Relaxed structures from a DFT study of Si on Ga's site at the threading edge (a-type) dislocation in GaN (P63mc)

They can include metastable forms and reference structures, such as a clean host or a free molecule. Learned potentials proposed many of the starting structures, and made any amorphous part.

The defect in the perfect supercell (Ga335N336Si, charge -1), relaxed in r2SCAN:
672
Lattice="17.5099 -19.2996 0 20.6935 19.2996 0 0 0 10.3674" pbc="T T T"
Ga 15.908 -14.723 0.004
Ga 19.112 -14.723 0.004
Ga 17.51 -11.952 -0.001
Ga 1.571 -0.918 0.004
Ga 4.772 -0.917 -0.001
Ga 33.432 -0.916 -0.001
Ga 36.632 -0.918 0.004
Ga 3.173 1.856 0.004
Ga 35.03 1.856 0.004
N 17.51 -17.461 1.782
N 15.918 -14.71 1.947
N 19.102 -14.71 1.947
N 22.283 -14.706 1.949
N 14.33 -11.952 1.947
N 20.69 -11.952 1.948
N 11.144 -11.948 1.948
N 23.876 -11.948 1.948
N 9.551 -9.19 1.947
N 12.736 -9.193 1.947
N 15.919 -9.192 1.948
N 19.101 -9.192 1.948
N 22.284 -9.193 1.947
N 25.468 -9.191 1.947
N 7.959 -6.432 1.947
N 11.143 -6.434 1.947
N 14.327 -6.434 1.947
N 17.51 -6.434 1.947
N 20.693 -6.434 1.947
N 23.876 -6.434 1.947
N 27.061 -6.433 1.947
N 30.245 -6.432 1.947
N 6.366 -3.675 1.948
N 9.551 -3.676 1.947
N 12.734 -3.676 1.947
N 15.918 -3.676 1.947
N 19.102 -3.676 1.947
N 22.285 -3.676 1.947
N 25.469 -3.676 1.947
N 28.653 -3.676 1.947
N 31.837 -3.674 1.948
N 1.587 -0.917 1.947
N 7.957 -0.919 1.948
N 11.142 -0.919 1.947
N 14.326 -0.919 1.947
N 17.51 -0.919 1.947
N 20.694 -0.919 1.947
N 23.877 -0.919 1.947
N 27.062 -0.919 1.947
N 30.246 -0.918 1.948
N 36.616 -0.917 1.947
N 3.179 1.841 1.947
N 6.362 1.838 1.948
N 9.548 1.838 1.947
N 12.733 1.838 1.947
N 15.917 1.838 1.947
N 19.102 1.838 1.947
N 22.286 1.838 1.947
N 25.47 1.838 1.947
N 28.655 1.838 1.947
N 31.842 1.838 1.948
N 35.024 1.841 1.947
N 7.958 4.595 1.948
N 11.142 4.595 1.947
N 14.326 4.595 1.947
N 17.51 4.595 1.947
N 20.694 4.595 1.947
N 23.878 4.595 1.947
N 27.061 4.595 1.947
N 30.246 4.595 1.948
N 33.43 4.594 1.949
N 9.55 7.352 1.947
N 12.734 7.353 1.947
N 15.918 7.353 1.947
N 19.102 7.353 1.947
N 22.285 7.352 1.947
N 25.469 7.353 1.947
N 28.653 7.353 1.947
N 11.143 10.11 1.947
N 14.327 10.111 1.947
N 17.51 10.11 1.947
N 20.694 10.11 1.947
N 23.877 10.11 1.947
N 27.06 10.111 1.947
N 15.919 12.87 1.947
N 19.102 12.868 1.948
N 22.285 12.868 1.948
N 25.468 12.869 1.947
N 17.512 15.629 1.948
N 20.694 15.626 1.949
N 23.875 15.629 1.947
N 17.51 -11.951 1.951
N 4.772 -0.917 1.951
N 33.431 -0.917 1.951
Ga 14.32 -15.62 2.596
Ga 17.51 -15.615 2.564
Ga 20.7 -15.62 2.596
Ga 12.733 -12.864 2.588
Ga 15.918 -12.863 2.591
Ga 19.102 -12.863 2.591
Ga 22.287 -12.864 2.588
Ga 11.142 -10.108 2.586
Ga 14.327 -10.109 2.586
Ga 17.51 -10.107 2.588
Ga 20.693 -10.109 2.586
Ga 23.877 -10.108 2.586
Ga 27.061 -10.109 2.586
Ga 9.551 -7.352 2.586
Ga 12.735 -7.353 2.586
Ga 15.918 -7.352 2.586
Ga 19.102 -7.352 2.586
Ga 22.285 -7.353 2.586
Ga 25.469 -7.352 2.586
Ga 28.652 -7.352 2.586
Ga 4.776 -4.594 2.586
Ga 7.96 -4.595 2.586
Ga 11.143 -4.596 2.586
Ga 14.326 -4.595 2.586
Ga 17.51 -4.595 2.586
Ga 20.693 -4.595 2.586
Ga 23.877 -4.595 2.586
Ga 27.06 -4.595 2.586
Ga 30.244 -4.595 2.586
Ga 3.186 -1.839 2.591
Ga 6.369 -1.839 2.588
Ga 9.552 -1.838 2.586
Ga 12.735 -1.838 2.586
Ga 15.918 -1.838 2.586
Ga 19.102 -1.838 2.586
Ga 22.285 -1.838 2.586
Ga 25.469 -1.838 2.586
Ga 28.652 -1.838 2.586
Ga 31.834 -1.839 2.588
Ga 35.017 -1.839 2.591
Ga 1.599 0.915 2.564
Ga 4.778 0.918 2.591
Ga 7.959 0.919 2.586
Ga 11.142 0.919 2.586
Ga 14.326 0.919 2.586
Ga 17.51 0.919 2.586
Ga 20.694 0.919 2.586
Ga 23.877 0.919 2.586
Ga 27.061 0.919 2.586
Ga 30.245 0.919 2.586
Ga 33.425 0.918 2.591
Ga 36.604 0.915 2.565
Ga 6.37 3.677 2.588
Ga 9.552 3.676 2.586
Ga 12.735 3.676 2.586
Ga 15.918 3.676 2.586
Ga 19.102 3.676 2.586
Ga 22.285 3.676 2.586
Ga 25.469 3.676 2.586
Ga 28.652 3.676 2.586
Ga 31.833 3.677 2.588
Ga 7.96 6.434 2.586
Ga 11.143 6.434 2.586
Ga 14.326 6.433 2.586
Ga 17.51 6.433 2.586
Ga 20.693 6.433 2.586
Ga 23.877 6.433 2.586
Ga 27.06 6.433 2.586
Ga 30.243 6.434 2.586
Ga 12.735 9.191 2.586
Ga 15.918 9.19 2.586
Ga 19.102 9.19 2.586
Ga 22.285 9.19 2.586
Ga 25.469 9.19 2.586
Ga 28.652 9.191 2.586
Ga 14.326 11.948 2.586
Ga 17.509 11.947 2.586
Ga 20.694 11.947 2.586
Ga 23.878 11.947 2.586
Ga 27.06 11.948 2.586
Ga 15.918 14.705 2.586
Ga 19.101 14.702 2.588
Ga 22.286 14.702 2.588
Ga 20.694 17.455 2.596
N 14.328 -15.624 4.546
N 17.51 -15.635 4.513
N 20.691 -15.624 4.547
N 12.735 -12.867 4.54
N 15.92 -12.873 4.543
N 19.1 -12.873 4.543
N 22.284 -12.867 4.54
N 11.143 -10.109 4.539
N 14.327 -10.113 4.54
N 17.51 -10.112 4.54
N 20.692 -10.113 4.54
N 23.877 -10.11 4.539
N 27.061 -10.109 4.539
N 9.551 -7.352 4.539
N 12.735 -7.354 4.539
N 15.918 -7.353 4.539
N 19.102 -7.353 4.539
N 22.285 -7.354 4.539
N 25.469 -7.352 4.539
N 28.653 -7.351 4.539
N 4.773 -4.592 4.54
N 7.958 -4.594 4.539
N 11.143 -4.595 4.539
N 14.326 -4.595 4.539
N 17.51 -4.596 4.539
N 20.693 -4.596 4.539
N 23.877 -4.596 4.539
N 27.061 -4.595 4.539
N 30.245 -4.594 4.539
N 3.179 -1.833 4.543
N 6.365 -1.837 4.54
N 9.55 -1.838 4.539
N 12.734 -1.838 4.539
N 15.918 -1.838 4.539
N 19.102 -1.838 4.539
N 22.285 -1.838 4.539
N 25.469 -1.838 4.539
N 28.654 -1.837 4.539
N 31.838 -1.836 4.54
N 35.024 -1.833 4.543
N 1.582 0.925 4.513
N 4.769 0.921 4.543
N 7.956 0.92 4.54
N 11.141 0.919 4.539
N 14.325 0.919 4.539
N 17.51 0.919 4.539
N 20.694 0.919 4.539
N 23.878 0.919 4.539
N 27.062 0.919 4.539
N 30.248 0.92 4.54
N 33.434 0.921 4.543
N 36.622 0.925 4.513
N 6.366 3.676 4.54
N 9.55 3.676 4.539
N 12.734 3.676 4.539
N 15.918 3.676 4.539
N 19.102 3.676 4.539
N 22.285 3.676 4.539
N 25.469 3.676 4.539
N 28.653 3.676 4.539
N 31.837 3.676 4.54
N 7.959 6.433 4.539
N 11.143 6.434 4.539
N 14.326 6.434 4.539
N 17.51 6.433 4.539
N 20.694 6.433 4.539
N 23.877 6.433 4.539
N 27.061 6.433 4.539
N 30.245 6.433 4.539
N 12.735 9.191 4.539
N 15.918 9.191 4.539
N 19.102 9.191 4.539
N 22.285 9.191 4.539
N 25.469 9.191 4.539
N 28.652 9.191 4.539
N 14.327 11.949 4.539
N 17.51 11.948 4.539
N 20.694 11.948 4.539
N 23.877 11.948 4.539
N 27.06 11.949 4.539
N 15.92 14.708 4.54
N 19.102 14.706 4.54
N 22.285 14.706 4.54
N 20.694 17.464 4.546
Ga 17.51 -17.461 5.164
Ga 15.921 -14.707 5.177
Ga 19.098 -14.708 5.177
Ga 22.29 -14.702 5.179
Ga 11.141 -11.946 5.178
Ga 14.325 -11.948 5.18
Ga 17.51 -11.945 5.18
Ga 20.694 -11.948 5.18
Ga 23.879 -11.946 5.178
Ga 9.55 -9.19 5.178
Ga 12.734 -9.19 5.178
Ga 15.918 -9.189 5.178
Ga 19.102 -9.19 5.178
Ga 22.285 -9.19 5.178
Ga 25.47 -9.19 5.178
Ga 7.959 -6.433 5.178
Ga 11.143 -6.433 5.178
Ga 14.326 -6.433 5.178
Ga 17.51 -6.433 5.178
Ga 20.694 -6.433 5.178
Ga 23.877 -6.433 5.178
Ga 27.061 -6.433 5.178
Ga 30.244 -6.433 5.178
Ga 6.368 -3.677 5.178
Ga 9.551 -3.676 5.178
Ga 12.735 -3.676 5.178
Ga 15.918 -3.676 5.178
Ga 19.102 -3.676 5.178
Ga 22.285 -3.676 5.178
Ga 25.469 -3.676 5.178
Ga 28.652 -3.676 5.178
Ga 31.836 -3.676 5.178
Ga 1.591 -0.914 5.177
Ga 4.777 -0.92 5.18
Ga 7.96 -0.919 5.178
Ga 11.143 -0.919 5.178
Ga 14.326 -0.919 5.178
Ga 17.51 -0.919 5.178
Ga 20.693 -0.919 5.178
Ga 23.877 -0.919 5.178
Ga 27.06 -0.919 5.178
Ga 30.243 -0.919 5.178
Ga 33.426 -0.92 5.18
Ga 36.613 -0.914 5.177
Ga 3.179 1.837 5.177
Ga 6.367 1.839 5.18
Ga 9.551 1.838 5.178
Ga 12.734 1.838 5.178
Ga 15.918 1.838 5.178
Ga 19.102 1.838 5.178
Ga 22.285 1.838 5.178
Ga 25.469 1.838 5.178
Ga 28.653 1.838 5.178
Ga 31.836 1.839 5.18
Ga 35.024 1.837 5.177
Ga 7.961 4.596 5.178
Ga 11.144 4.596 5.178
Ga 14.326 4.595 5.178
Ga 17.51 4.595 5.178
Ga 20.693 4.595 5.178
Ga 23.877 4.595 5.178
Ga 27.06 4.596 5.178
Ga 30.242 4.596 5.178
Ga 33.424 4.598 5.179
Ga 9.552 7.353 5.178
Ga 12.735 7.353 5.178
Ga 15.918 7.352 5.178
Ga 19.102 7.352 5.178
Ga 22.285 7.352 5.178
Ga 25.468 7.352 5.178
Ga 28.651 7.353 5.178
Ga 11.143 10.11 5.178
Ga 14.327 10.11 5.178
Ga 17.51 10.109 5.178
Ga 20.693 10.108 5.178
Ga 23.877 10.109 5.178
Ga 27.06 10.11 5.178
Ga 15.918 12.867 5.178
Ga 19.101 12.865 5.178
Ga 22.285 12.865 5.178
Ga 25.469 12.867 5.178
Ga 17.511 15.623 5.18
Ga 20.694 15.619 5.179
Ga 23.876 15.623 5.18
N 17.51 -17.462 7.111
N 15.93 -14.715 7.141
N 19.09 -14.715 7.141
N 22.283 -14.706 7.132
N 14.331 -11.953 7.134
N 20.689 -11.953 7.134
N 11.144 -11.949 7.132
N 17.51 -11.95 7.133
N 23.876 -11.949 7.132
N 9.551 -9.191 7.131
N 12.737 -9.193 7.132
N 15.919 -9.192 7.132
N 19.101 -9.192 7.132
N 22.283 -9.193 7.132
N 25.468 -9.191 7.131
N 7.959 -6.433 7.131
N 11.143 -6.434 7.131
N 14.327 -6.434 7.131
N 17.51 -6.434 7.131
N 20.693 -6.434 7.131
N 23.876 -6.434 7.131
N 27.061 -6.433 7.131
N 30.245 -6.432 7.131
N 6.366 -3.675 7.132
N 9.551 -3.676 7.131
N 12.734 -3.676 7.131
N 15.918 -3.676 7.131
N 19.102 -3.676 7.131
N 22.285 -3.676 7.131
N 25.469 -3.676 7.131
N 28.653 -3.676 7.131
N 31.837 -3.674 7.132
N 1.589 -0.903 7.141
N 4.774 -0.918 7.133
N 7.957 -0.919 7.132
N 11.142 -0.919 7.131
N 14.326 -0.919 7.131
N 17.51 -0.919 7.131
N 20.694 -0.919 7.131
N 23.877 -0.919 7.131
N 27.062 -0.919 7.131
N 30.246 -0.918 7.132
N 33.43 -0.918 7.133
N 36.615 -0.903 7.141
N 3.168 1.833 7.141
N 6.36 1.837 7.134
N 9.547 1.838 7.132
N 12.733 1.838 7.131
N 15.917 1.838 7.131
N 19.102 1.838 7.131
N 22.286 1.838 7.131
N 25.47 1.838 7.131
N 28.656 1.838 7.132
N 31.843 1.838 7.134
N 35.035 1.833 7.141
N 7.957 4.595 7.132
N 11.142 4.595 7.131
N 14.326 4.595 7.131
N 17.51 4.595 7.131
N 20.694 4.595 7.131
N 23.878 4.595 7.131
N 27.062 4.595 7.131
N 30.246 4.595 7.132
N 33.431 4.594 7.132
N 9.55 7.352 7.131
N 12.734 7.353 7.131
N 15.918 7.353 7.131
N 19.102 7.353 7.131
N 22.285 7.353 7.131
N 25.469 7.353 7.131
N 28.653 7.353 7.131
N 11.143 10.11 7.131
N 14.327 10.111 7.131
N 17.51 10.111 7.131
N 20.694 10.11 7.131
N 23.877 10.111 7.131
N 27.06 10.111 7.131
N 15.919 12.87 7.132
N 19.102 12.869 7.132
N 22.285 12.869 7.132
N 25.468 12.87 7.132
N 17.513 15.63 7.134
N 20.694 15.627 7.132
N 23.874 15.63 7.134
Ga 14.323 -15.622 7.766
Ga 17.51 -15.643 7.766
Ga 20.696 -15.622 7.766
Ga 12.734 -12.865 7.771
Ga 15.922 -12.868 7.769
Ga 19.098 -12.868 7.769
Ga 22.286 -12.865 7.771
Ga 11.142 -10.109 7.77
Ga 14.328 -10.11 7.77
Ga 17.51 -10.108 7.77
Ga 20.692 -10.11 7.77
Ga 23.877 -10.109 7.77
Ga 27.061 -10.109 7.77
Ga 9.551 -7.352 7.769
Ga 12.735 -7.353 7.77
Ga 15.918 -7.352 7.77
Ga 19.102 -7.352 7.77
Ga 22.285 -7.353 7.77
Ga 25.469 -7.352 7.769
Ga 28.653 -7.352 7.769
Ga 4.775 -4.593 7.77
Ga 7.959 -4.595 7.77
Ga 11.143 -4.596 7.769
Ga 14.326 -4.595 7.769
Ga 17.51 -4.595 7.769
Ga 20.693 -4.595 7.769
Ga 23.877 -4.596 7.769
Ga 27.06 -4.595 7.77
Ga 30.244 -4.595 7.77
Ga 3.184 -1.834 7.769
Ga 6.368 -1.839 7.77
Ga 9.551 -1.838 7.77
Ga 12.734 -1.838 7.769
Ga 15.918 -1.838 7.769
Ga 19.102 -1.838 7.769
Ga 22.285 -1.838 7.769
Ga 25.469 -1.838 7.769
Ga 28.652 -1.838 7.77
Ga 31.835 -1.838 7.77
Ga 35.019 -1.834 7.769
Ga 1.575 0.929 7.766
Ga 4.772 0.917 7.769
Ga 7.957 0.918 7.77
Ga 11.142 0.919 7.77
Ga 14.326 0.919 7.769
Ga 17.51 0.919 7.769
Ga 20.694 0.919 7.769
Ga 23.878 0.919 7.769
Ga 27.062 0.919 7.77
Ga 30.246 0.919 7.77
Ga 33.431 0.917 7.769
Ga 36.628 0.929 7.766
Ga 6.369 3.676 7.771
Ga 9.551 3.676 7.77
Ga 12.734 3.676 7.769
Ga 15.918 3.676 7.769
Ga 19.102 3.676 7.769
Ga 22.285 3.676 7.769
Ga 25.469 3.676 7.769
Ga 28.652 3.676 7.77
Ga 31.835 3.677 7.771
Ga 7.96 6.434 7.77
Ga 11.143 6.434 7.77
Ga 14.326 6.433 7.769
Ga 17.51 6.433 7.769
Ga 20.694 6.433 7.769
Ga 23.877 6.433 7.769
Ga 27.06 6.433 7.769
Ga 30.244 6.434 7.77
Ga 12.735 9.191 7.769
Ga 15.918 9.191 7.769
Ga 19.102 9.19 7.769
Ga 22.285 9.19 7.769
Ga 25.469 9.191 7.769
Ga 28.652 9.191 7.77
Ga 14.327 11.949 7.77
Ga 17.51 11.947 7.77
Ga 20.693 11.947 7.77
Ga 23.877 11.947 7.77
Ga 27.06 11.949 7.77
Ga 15.919 14.707 7.77
Ga 19.101 14.704 7.771
Ga 22.286 14.703 7.771
Ga 20.694 17.459 7.766
N 14.329 -15.625 9.72
N 20.691 -15.625 9.72
N 12.738 -12.869 9.724
N 15.932 -12.898 9.724
N 19.087 -12.898 9.724
N 22.282 -12.869 9.724
N 11.144 -10.11 9.723
N 14.332 -10.12 9.724
N 17.51 -10.119 9.724
N 20.688 -10.12 9.724
N 23.876 -10.111 9.723
N 27.06 -10.109 9.723
N 9.55 -7.352 9.723
N 12.736 -7.356 9.723
N 15.919 -7.356 9.723
N 19.101 -7.356 9.723
N 22.283 -7.356 9.723
N 25.469 -7.352 9.723
N 28.654 -7.351 9.723
N 4.769 -4.584 9.724
N 7.956 -4.593 9.723
N 11.142 -4.596 9.723
N 14.326 -4.596 9.723
N 17.51 -4.596 9.723
N 20.693 -4.597 9.723
N 23.877 -4.596 9.723
N 27.062 -4.594 9.723
N 30.247 -4.592 9.723
N 3.164 -1.81 9.724
N 6.359 -1.833 9.724
N 9.547 -1.837 9.723
N 12.733 -1.838 9.723
N 15.917 -1.838 9.723
N 19.102 -1.838 9.723
N 22.286 -1.838 9.723
N 25.47 -1.838 9.723
N 28.656 -1.837 9.723
N 31.845 -1.833 9.724
N 35.04 -1.81 9.724
N 4.741 0.923 9.724
N 7.947 0.92 9.724
N 11.138 0.919 9.723
N 14.325 0.919 9.723
N 17.509 0.919 9.723
N 20.694 0.919 9.723
N 23.879 0.919 9.723
N 27.065 0.919 9.723
N 30.257 0.92 9.724
N 33.462 0.923 9.724
N 6.363 3.675 9.724
N 9.549 3.676 9.723
N 12.733 3.676 9.723
N 15.918 3.676 9.723
N 19.102 3.676 9.723
N 22.286 3.676 9.723
N 25.47 3.676 9.723
N 28.655 3.676 9.723
N 31.84 3.675 9.724
N 7.957 6.432 9.723
N 11.142 6.434 9.723
N 14.326 6.434 9.723
N 17.51 6.434 9.723
N 20.694 6.434 9.723
N 23.877 6.434 9.723
N 27.061 6.433 9.723
N 30.246 6.433 9.723
N 12.735 9.192 9.723
N 15.918 9.192 9.723
N 19.102 9.192 9.723
N 22.285 9.191 9.723
N 25.469 9.191 9.723
N 28.652 9.192 9.723
N 14.329 11.952 9.723
N 17.51 11.95 9.723
N 20.694 11.95 9.723
N 23.877 11.95 9.723
N 27.058 11.951 9.723
N 15.925 14.715 9.724
N 19.102 14.709 9.724
N 22.285 14.709 9.724
N 20.694 17.465 9.72
N 17.51 -15.782 9.774
N 1.455 0.999 9.774
N 36.749 0.999 9.774
Si 17.51 -17.461 10.362
Ga 22.29 -14.701 10.364
Ga 14.331 -11.957 10.362
Ga 20.689 -11.957 10.362
Ga 11.142 -11.946 10.362
Ga 23.877 -11.946 10.362
Ga 9.551 -9.19 10.361
Ga 12.737 -9.194 10.361
Ga 15.919 -9.192 10.363
Ga 19.101 -9.192 10.363
Ga 22.283 -9.194 10.361
Ga 25.469 -9.19 10.361
Ga 7.959 -6.432 10.361
Ga 11.143 -6.434 10.361
Ga 14.327 -6.434 10.362
Ga 17.51 -6.434 10.362
Ga 20.693 -6.434 10.362
Ga 23.876 -6.435 10.361
Ga 27.061 -6.433 10.361
Ga 30.245 -6.432 10.362
Ga 6.366 -3.674 10.363
Ga 9.551 -3.676 10.362
Ga 12.734 -3.676 10.361
Ga 15.918 -3.676 10.361
Ga 19.102 -3.676 10.361
Ga 22.285 -3.676 10.361
Ga 25.469 -3.676 10.361
Ga 28.653 -3.676 10.362
Ga 31.837 -3.674 10.363
Ga 7.957 -0.919 10.363
Ga 11.142 -0.919 10.362
Ga 14.326 -0.919 10.361
Ga 17.51 -0.919 10.361
Ga 20.694 -0.919 10.361
Ga 23.878 -0.919 10.361
Ga 27.062 -0.919 10.362
Ga 30.246 -0.919 10.363
Ga 6.357 1.839 10.362
Ga 9.546 1.838 10.361
Ga 12.733 1.838 10.361
Ga 15.917 1.838 10.361
Ga 19.102 1.838 10.361
Ga 22.286 1.838 10.361
Ga 25.471 1.838 10.361
Ga 28.657 1.838 10.361
Ga 31.847 1.839 10.362
Ga 7.96 4.595 10.362
Ga 11.143 4.595 10.361
Ga 14.326 4.595 10.361
Ga 17.51 4.595 10.361
Ga 20.694 4.595 10.361
Ga 23.877 4.595 10.361
Ga 27.061 4.595 10.361
Ga 30.243 4.595 10.362
Ga 33.423 4.598 10.364
Ga 9.551 7.353 10.361
Ga 12.735 7.353 10.361
Ga 15.918 7.353 10.361
Ga 19.102 7.352 10.361
Ga 22.285 7.352 10.361
Ga 25.469 7.353 10.361
Ga 28.652 7.353 10.361
Ga 11.143 10.11 10.361
Ga 14.327 10.111 10.361
Ga 17.51 10.11 10.361
Ga 20.694 10.11 10.361
Ga 23.877 10.11 10.361
Ga 27.06 10.111 10.361
Ga 15.92 12.871 10.361
Ga 19.101 12.866 10.362
Ga 22.286 12.866 10.362
Ga 25.467 12.871 10.361
Ga 17.515 15.633 10.362
Ga 20.694 15.618 10.364
Ga 23.872 15.633 10.362
